Relaxed structures: I4/mmm KrF2(101) on P212121 BaSiO3(001)

7 cells of KrF2(101) on 4 of BaSiO3(001), with [1-2-1] along [210]; the film is strained by −0.2% and −4.7% in the plane and +5.3% along its normal. The learned potential PET-MAD placed the film on the substrate, for up to three pairs of terminations. DFT then relaxed up to 6 Å on each side of the interface, with the rest of the substrate held and the rest of the film rigid, and the same atoms of each slab alone.

The interface (24 Ba, 84 F, 42 Kr, 72 O and 24 Si atoms), relaxed in r2SCAN+rVV10:
246
Lattice="9.1388 5.5765 0 -9.1388 5.5765 0 0 0 53.76" pbc="T T F"
O -1.097 2.272 7
O 3.473 2.272 7
O -1.097 7.848 7
O 3.473 7.848 7
Ba -3.311 3.793 7.29
Ba 1.258 3.793 7.29
Ba 5.828 3.793 7.29
Ba 1.258 9.37 7.29
O -5.672 5.154 7.787
O -1.102 5.154 7.787
O 3.467 5.154 7.787
O 8.037 5.154 7.787
Si -0.798 1.128 8.057
Si -5.368 6.704 8.057
Si -0.798 6.704 8.057
Si 3.771 6.704 8.057
O 0.84 1.173 8.437
O -3.729 6.75 8.437
O 0.84 6.75 8.437
O 5.41 6.75 8.437
O -1.443 1.515 9.566
O -6.013 7.092 9.566
O -1.443 7.092 9.566
O 3.126 7.092 9.566
Si 1.502 1.656 9.885
Si -3.067 7.233 9.885
Si 1.502 7.233 9.885
Si 6.072 7.233 9.885
O -3.364 3.227 10.074
O 1.205 3.227 10.074
O -3.364 8.803 10.074
O 1.205 8.804 10.074
Ba -5.594 4.535 10.741
Ba -1.025 4.535 10.741
Ba 3.545 4.535 10.741
Ba -1.025 10.111 10.741
O -7.98 6.241 11.09
O -3.41 6.241 11.09
O 1.159 6.241 11.09
O 5.729 6.241 11.09
O -1.158 3.43 13.124
O 3.412 3.43 13.124
O -1.158 9.006 13.124
O 3.412 9.006 13.124
Ba 1.054 1.756 13.447
Ba -3.515 7.333 13.447
Ba 1.054 7.333 13.447
Ba 5.624 7.333 13.447
O -5.74 6.024 14.035
O -1.171 6.024 14.035
O 3.398 6.024 14.035
O 7.968 6.024 14.035
Si -6.04 4.471 14.298
Si -1.471 4.471 14.298
Si 3.098 4.471 14.298
Si -1.471 10.048 14.298
O -3.093 4.358 14.667
O 1.476 4.358 14.667
O 6.045 4.358 14.667
O 1.476 9.934 14.667
O -5.378 4.007 15.756
O -0.809 4.007 15.756
O 3.761 4.007 15.756
O -0.809 9.584 15.756
Si -3.756 3.893 16.125
Si 0.814 3.893 16.125
Si 5.383 3.893 16.125
Si 0.814 9.47 16.125
O -3.456 2.341 16.388
O 1.114 2.341 16.388
O -3.456 7.917 16.388
O 1.114 7.917 16.388
Ba -1.231 1.032 16.976
Ba -5.8 6.609 16.976
Ba -1.231 6.609 16.976
Ba 3.339 6.609 16.976
O -8.012 4.935 17.299
O -3.443 4.935 17.299
O 1.127 4.935 17.299
O 5.696 4.935 17.299
O -1.02 2.212 19.338
O -5.618 7.712 19.339
O -1.071 7.72 19.342
O 3.494 7.712 19.314
Ba 1.302 3.838 19.665
Ba 5.867 3.841 19.686
Ba -3.257 3.856 19.684
Ba 1.284 9.436 19.68
O 8.075 5.178 20.091
O -5.594 5.125 20.269
O -1.026 5.145 20.304
O 3.532 5.145 20.318
Si -0.733 1.118 20.473
Si -5.289 6.678 20.516
Si -0.731 6.705 20.53
Si 3.839 6.708 20.51
O 0.895 1.163 20.832
O 5.469 6.843 20.814
O -3.665 6.797 20.859
O 0.896 6.834 20.854
O -1.395 1.53 21.942
O -5.96 7.139 21.964
O -1.395 7.166 21.986
O 3.193 7.211 21.955
Si 1.546 1.665 22.292
Si -3.025 7.247 22.344
Si 6.122 7.245 22.307
Si 1.566 7.293 22.321
O 1.234 3.234 22.429
O 1.256 8.851 22.524
O -3.294 3.229 22.556
O -3.363 8.797 22.574
Ba 3.566 4.548 23.245
Ba -0.883 4.604 23.245
Ba -5.535 4.505 23.281
O 1.271 6.199 23.436
O 5.733 6.152 23.397
Ba -0.947 10.165 23.394
O -7.909 6.216 23.461
O -3.353 6.162 23.462
F 1.494 4.02 25.259
F 3.415 7.966 25.345
F -1.722 3.716 25.513
F -0.45 9.301 25.578
F -1.282 0.905 25.65
F 4.595 3.795 25.71
F -5.943 5.364 25.791
Kr -0.65 6.762 26.409
Kr 0.99 2.714 26.603
Kr 2.98 6.511 26.574
Kr -4.282 7.716 26.704
Kr -3.038 3.399 26.86
Kr -7.2 4.504 27.017
Kr 7 5.456 27.023
F 2.623 5.1 27.742
F -4.048 6.129 27.662
F 0.433 1.445 27.882
F -0.58 4.715 27.889
F -4.386 3.008 28.106
F 0.819 9.224 28.224
F 6.112 4.441 28.345
F 0.694 6.975 29.537
F 2.055 3.015 29.585
F -2.068 3.908 29.684
F -5.933 4.724 29.72
F 8.44 5.519 29.709
F 4.453 6.305 29.666
F -3.303 7.881 29.689
Kr 0.373 5.472 30.64
Kr 1.692 1.517 30.705
Kr -2.318 2.363 30.746
Kr 4.226 4.742 30.723
Kr -3.563 6.327 30.745
Kr 2.943 8.725 30.764
Kr -0.975 9.523 30.754
F 3.984 3.182 31.799
F 0.067 3.978 31.799
F -3.85 4.775 31.799
F -7.766 5.572 31.799
F 6.595 6.368 31.799
F 2.678 7.165 31.799
F -1.239 7.962 31.799
F -0.3 1.726 33.062
F 6.228 4.116 33.062
F 2.311 4.913 33.062
F -1.606 5.709 33.062
F -5.522 6.506 33.062
F 4.922 8.099 33.062
F 1.005 8.896 33.062
Kr 2.019 3.45 34.23
Kr -1.898 4.246 34.23
Kr -5.814 5.043 34.23
Kr 8.547 5.84 34.23
Kr 4.63 6.636 34.23
Kr 0.713 7.433 34.23
Kr -3.203 8.229 34.23
F 1.734 1.983 35.394
F -2.182 2.779 35.394
F 4.346 5.169 35.394
F 0.429 5.966 35.394
F -3.488 6.763 35.394
F 3.04 9.153 35.394
F -0.877 9.949 35.394
F 3.978 2.917 36.657
F 0.062 3.714 36.657
F -3.855 4.51 36.657
F -7.772 5.307 36.657
F 6.59 6.104 36.657
F 2.673 6.9 36.657
F -1.244 7.697 36.657
Kr -0.23 2.251 37.824
Kr -4.147 3.047 37.824
Kr 6.297 4.641 37.824
Kr 2.381 5.437 37.824
Kr -1.536 6.234 37.824
Kr -5.452 7.03 37.824
Kr 1.075 9.421 37.824
F -0.515 0.784 38.989
F 2.096 3.97 38.989
F -1.82 4.767 38.989
F -5.737 5.564 38.989
F 4.707 7.157 38.989
F 0.791 7.954 38.989
F -3.126 8.75 38.989
F 1.729 1.718 40.252
F -2.188 2.515 40.252
F 4.34 4.905 40.252
F 0.424 5.701 40.252
F -3.493 6.498 40.252
F 3.035 8.888 40.252
F -0.882 9.685 40.252
Kr 4.078 3.445 41.446
Kr 0.162 4.242 41.446
Kr -3.755 5.039 41.446
Kr -7.672 5.835 41.446
Kr 6.689 6.632 41.446
Kr 2.773 7.428 41.446
Kr -1.144 8.225 41.446
F -0.087 2.767 42.623
F -4.003 3.564 42.623
F 6.441 5.157 42.623
F 2.524 5.954 42.623
F -1.392 6.75 42.623
F -5.309 7.547 42.623
F 1.219 9.937 42.623
F -0.476 0.685 44.2
F 2.135 3.872 44.2
F -1.782 4.668 44.2
F -5.698 5.465 44.2
F 4.746 7.058 44.2
F 0.829 7.855 44.2
F -3.087 8.652 44.2
Kr 1.894 2.361 45.338
Kr -2.023 3.158 45.338
Kr -5.94 3.955 45.338
Kr 4.505 5.548 45.338
Kr 0.588 6.345 45.338
Kr -3.329 7.141 45.338
Kr -0.718 10.328 45.338
F -2.249 1.655 46.481
F 4.279 4.045 46.481
F 0.362 4.842 46.481
F -3.554 5.639 46.481
F -7.471 6.435 46.481
F 2.973 8.028 46.481
F -0.943 8.825 46.481

The strained slab of I4/mmm KrF2(101) alone (84 F and 42 Kr atoms), relaxed in r2SCAN+rVV10:
126
Lattice="9.1388 5.5765 0 -9.1388 5.5765 0 0 0 34.56" pbc="T T F"
F 0.503 5.393 7.438
F 3.1 8.532 7.449
F 1.835 1.409 7.457
F -2.115 2.189 7.46
F 4.448 4.59 7.474
F -3.4 6.207 7.455
F -0.817 9.346 7.451
Kr 4.159 3.044 8.528
Kr 0.244 3.85 8.506
Kr -3.653 4.654 8.51
Kr -7.576 5.438 8.511
Kr 6.775 6.214 8.52
Kr 2.827 6.982 8.507
Kr -1.077 7.797 8.513
F -0.023 2.286 9.559
F -3.918 3.091 9.56
F 6.515 4.651 9.571
F 2.556 5.425 9.563
F -1.341 6.238 9.569
F -5.271 7.058 9.571
F 1.294 9.449 9.558
F 2.215 3.335 11.004
F -1.703 4.128 10.998
F -5.625 4.93 11.003
F 8.758 5.729 11.004
F 4.83 6.535 11.018
F 0.914 7.322 11
F -3.002 8.116 11.005
Kr 0.637 5.76 12.048
Kr 1.941 1.78 12.056
Kr -1.975 2.572 12.053
Kr 4.556 4.972 12.061
Kr -3.275 6.559 12.055
Kr 3.247 8.949 12.056
Kr -0.667 9.747 12.054
F 4.277 3.414 13.115
F 0.361 4.21 13.115
F -3.556 5.007 13.115
F -7.473 5.804 13.115
F 6.888 6.6 13.115
F 2.972 7.397 13.115
F -0.945 8.194 13.115
F -0.007 1.958 14.378
F -3.923 2.755 14.378
F 6.521 4.348 14.378
F 2.604 5.145 14.378
F -1.312 5.941 14.378
F -5.229 6.738 14.378
F 1.299 9.128 14.378
Kr -0.299 0.495 15.545
Kr 2.312 3.682 15.545
Kr -1.604 4.478 15.545
Kr -5.521 5.275 15.545
Kr 4.923 6.868 15.545
Kr 1.007 7.665 15.545
Kr -2.91 8.461 15.545
F 2.028 2.215 16.71
F -1.889 3.011 16.71
F -5.805 3.808 16.71
F 4.639 5.401 16.71
F 0.722 6.198 16.71
F -3.194 6.995 16.71
F -0.583 10.181 16.71
F 4.272 3.149 17.973
F 0.355 3.946 17.973
F -3.561 4.742 17.973
F -7.478 5.539 17.973
F 6.883 6.336 17.973
F 2.966 7.132 17.973
F -0.95 7.929 17.973
Kr 0.063 2.483 19.14
Kr -3.853 3.279 19.14
Kr 6.591 4.873 19.14
Kr 2.674 5.669 19.14
Kr -1.242 6.466 19.14
Kr -5.159 7.263 19.14
Kr 1.369 9.652 19.14
F -0.221 1.016 20.305
F 2.39 4.202 20.305
F -1.527 4.999 20.305
F -5.443 5.796 20.305
F 5.001 7.389 20.305
F 1.084 8.186 20.305
F -2.832 8.982 20.305
F 2.023 1.95 21.568
F -1.894 2.747 21.568
F 4.634 5.137 21.568
F 0.717 5.933 21.568
F -3.199 6.73 21.568
F 3.328 9.12 21.568
F -0.588 9.917 21.568
Kr 4.372 3.677 22.762
Kr 0.455 4.474 22.762
Kr -3.461 5.271 22.762
Kr -7.378 6.067 22.762
Kr 6.983 6.864 22.762
Kr 3.066 7.66 22.762
Kr -0.85 8.457 22.762
F 0.207 2.999 23.939
F -3.71 3.796 23.939
F 6.734 5.389 23.939
F 2.818 6.186 23.939
F -1.099 6.982 23.939
F -5.015 7.779 23.939
F 1.512 10.169 23.939
F -0.183 0.917 25.516
F 2.428 4.104 25.516
F -1.488 4.9 25.516
F -5.405 5.697 25.516
F 5.04 7.29 25.516
F 1.123 8.087 25.516
F -2.794 8.884 25.516
Kr 2.187 2.593 26.653
Kr -1.729 3.39 26.653
Kr -5.646 4.186 26.653
Kr 4.798 5.78 26.653
Kr 0.882 6.577 26.653
Kr -3.035 7.373 26.653
Kr -0.424 10.56 26.653
F -1.955 1.887 27.796
F 4.573 4.277 27.796
F 0.656 5.074 27.796
F -3.261 5.871 27.796
F -7.177 6.667 27.796
F 3.267 8.261 27.796
F -0.649 9.057 27.796
